Relaxed structures: Fd-3m ZnAl2S4(110) on F-43m InP(110)

1 cell of ZnAl2S4(110) on 3 of InP(110), with [1-10] along [1-1-2]; the film is strained by +2.1% and +2.1% in the plane and −1.1% along its normal. The learned potential PET-MAD placed the film on the substrate, for up to three pairs of terminations. DFT then relaxed up to 6 Å on each side of the interface, with the rest of the substrate held and the rest of the film rigid, and the same atoms of each slab alone.

The interface (24 Al, 33 In, 33 P, 48 S and 12 Zn atoms), relaxed in r2SCAN+rVV10:
150
Lattice="4.162 5.886 0 -8.3241 5.886 0 0 0 57.6" pbc="T T F"
P -2.083 4.235 6.756
P 2.079 4.235 6.756
P -2.083 10.121 6.756
In -4.165 5.468 7.417
In -0.003 5.468 7.417
In -4.165 11.354 7.417
In -2.078 2.93 8.976
In -6.24 8.816 8.976
In -2.078 8.816 8.976
P 0.002 1.466 9.076
P -4.16 7.352 9.076
P 0.002 7.352 9.076
P -2.08 4.383 11.11
P 2.082 4.383 11.11
P -2.08 10.269 11.11
In -4.16 5.865 11.17
In 0.002 5.865 11.17
In -4.16 11.752 11.17
P 0 1.472 13.216
In -2.081 2.943 13.216
In 2.081 2.943 13.216
P -4.162 7.357 13.216
P 0 7.357 13.216
In -2.081 8.829 13.216
In 0 0 15.297
P -6.243 4.414 15.297
P -2.081 4.415 15.297
P 2.081 4.415 15.297
In -4.162 5.886 15.297
In 0 5.886 15.297
P 0 1.472 17.378
In -2.081 2.943 17.378
In 2.081 2.943 17.378
P -4.162 7.357 17.378
P 0 7.357 17.378
In -2.081 8.829 17.378
In 0 0 19.459
P -6.243 4.414 19.459
P -2.081 4.415 19.459
P 2.081 4.415 19.459
In -4.162 5.886 19.459
In 0 5.886 19.459
P 0 1.472 21.54
In -2.081 2.943 21.54
In 2.081 2.943 21.54
P -4.162 7.357 21.54
P 0 7.357 21.54
In -2.081 8.829 21.54
P -2.085 4.377 23.637
P 2.074 4.414 23.618
In -4.147 5.864 23.601
In -0.029 5.885 23.616
In -4.155 11.749 23.573
P -2.076 10.277 23.66
P -0.025 1.56 25.603
In -6.147 8.712 25.613
P -4.079 7.293 25.7
P -0.04 7.37 25.703
In -2.156 3.003 25.803
In -2.087 8.897 25.849
In -4.001 11.497 27.251
In -0.188 5.61 27.492
P 2.111 4.413 27.599
In -4.173 5.743 27.734
P -2.161 4.173 28.031
P -2.085 10.196 28.087
S -4.377 7.64 29.604
Al -5.644 9.457 29.694
S 0.29 5.836 30.002
S 1.068 2.821 31.237
S 3.35 5.227 31.193
S -0.858 8.755 31.337
S -2.831 5.324 31.379
Zn -2.883 7.631 31.366
Al -0.792 4.401 31.481
Zn -7.257 6.423 31.595
Al 0.671 7.202 31.688
S -1.935 2.61 32.82
Al -3.987 4.155 32.989
Al 2.395 4.072 33.056
S 0.346 5.491 33.197
S -5.953 5.562 33.239
S -4.038 8.518 33.251
Zn -0.84 1.869 34.806
S 1.396 2.685 34.817
S 3.364 5.389 34.83
S -0.84 8.707 34.843
Al -2.91 9.966 34.844
S -3.105 5.491 34.861
Al -5.003 7.043 34.866
Zn -0.957 6.369 34.954
S -5.959 5.506 36.475
S -4.049 8.563 36.474
Al -3.964 4.093 36.599
Al 2.279 4.092 36.597
S -1.967 2.677 36.722
S 0.285 5.504 36.718
S 1.232 2.787 38.343
Al -0.842 4.092 38.343
S -2.91 5.399 38.342
S 3.154 5.515 38.343
Zn -7.106 6.312 38.344
Al 1.238 7.032 38.341
Zn -2.902 7.762 38.342
S -0.674 8.553 38.342
S -1.968 2.677 39.964
S 0.284 5.506 39.965
Al -3.964 4.092 40.086
Al 2.279 4.093 40.089
S -5.958 5.504 40.207
S -4.048 8.563 40.212
Zn -0.821 1.876 41.832
S 1.407 2.667 41.832
S 3.333 5.399 41.832
S -3.089 5.515 41.832
Zn -0.863 6.312 41.833
Al -5.005 7.032 41.831
S -0.849 8.673 41.833
Al -2.923 9.978 41.833
S -5.959 5.506 43.454
S -4.049 8.563 43.453
Al -3.964 4.093 43.578
Al 2.279 4.092 43.576
S -1.967 2.677 43.701
S 0.285 5.504 43.697
Zn -7.244 6.411 45.188
Al -0.806 4.042 45.316
S -2.874 5.417 45.27
Al 1.297 7.016 45.317
S -0.688 8.509 45.272
S 1.253 2.818 45.354
S 3.137 5.482 45.353
Zn -2.969 7.806 45.367
Al -3.928 4.069 46.918
S -5.939 5.487 46.939
S -1.977 2.684 46.966
S 0.342 5.46 46.954
S -4.063 8.572 47.342
Al 2.295 4.079 47.374
Zn -1.097 6.478 48.267
Al -5.303 6.916 48.637
Al -2.912 10.292 48.637
S -3.134 5.64 48.654
S -0.983 8.679 48.653
S 1.394 2.583 48.946
S 3.41 5.431 48.941
Zn -0.943 1.955 49.108
Al -3.822 3.99 50.092
S -5.762 5.361 50.416
S -2.179 2.831 50.87

The strained slab of Fd-3m ZnAl2S4(110) alone (24 Al, 48 S and 12 Zn atoms), relaxed in r2SCAN+rVV10:
84
Lattice="4.162 5.886 0 -8.3241 5.886 0 0 0 35.84" pbc="T T F"
S -4.252 8.711 7.148
S 0.48 5.36 7.582
Al 2.422 3.991 7.904
Zn -3.01 7.832 8.905
S -2.837 5.421 9.057
S -0.679 8.47 9.057
S 1.088 2.793 9.337
S 3.108 5.648 9.337
Al -0.824 4.401 9.353
Al 0.951 6.911 9.352
Zn -7.332 6.473 9.711
Al -3.945 4.078 10.641
S -1.981 2.687 10.658
S -5.904 5.463 11.05
S -4.057 8.572 11.035
Al 2.307 4.072 11.077
S 0.3 5.49 11.05
Zn -0.881 1.912 12.64
S -3.107 5.479 12.648
S -0.826 8.706 12.65
S 1.395 2.629 12.725
S 3.365 5.413 12.726
Al -4.948 7.018 12.683
Al -2.889 9.931 12.686
Zn -0.991 6.404 12.806
S -5.958 5.505 14.308
S -4.047 8.562 14.308
Al -3.962 4.091 14.433
Al 2.281 4.091 14.43
S -1.966 2.676 14.555
S 0.287 5.503 14.551
S 1.233 2.786 16.176
Al -0.841 4.091 16.176
S -2.909 5.397 16.175
S 3.156 5.513 16.176
Zn -7.104 6.311 16.177
Al 1.24 7.031 16.174
Zn -2.901 7.76 16.175
S -0.673 8.552 16.175
S -1.966 2.675 17.797
S 0.285 5.505 17.798
Al -3.962 4.091 17.919
Al 2.281 4.091 17.922
S -5.956 5.503 18.04
S -4.047 8.562 18.045
Zn -0.82 1.874 19.665
S 1.408 2.666 19.665
S 3.334 5.397 19.665
S -3.087 5.513 19.665
Zn -0.861 6.311 19.666
Al -5.003 7.031 19.664
S -0.848 8.672 19.666
Al -2.922 9.977 19.666
S -5.958 5.505 21.287
S -4.047 8.562 21.287
Al -3.962 4.091 21.412
Al 2.281 4.091 21.409
S -1.966 2.676 21.534
S 0.287 5.503 21.53
Zn -7.242 6.409 23.022
Al -0.804 4.041 23.15
S -2.872 5.415 23.104
S -0.686 8.508 23.105
S 1.255 2.817 23.187
S 3.139 5.48 23.187
Al 1.299 7.014 23.151
Zn -2.968 7.805 23.2
S -1.975 2.683 24.8
Al -3.927 4.068 24.751
S -5.938 5.486 24.772
S 0.343 5.459 24.788
Al 2.297 4.078 25.207
S -4.061 8.571 25.176
Zn -1.095 6.477 26.1
S -3.132 5.639 26.487
Al -5.301 6.915 26.47
S -0.982 8.678 26.486
Al -2.91 10.29 26.47
S 1.396 2.582 26.779
S 3.411 5.43 26.775
Zn -0.941 1.954 26.941
Al -3.821 3.989 27.926
S -5.76 5.36 28.249
S -2.178 2.83 28.703
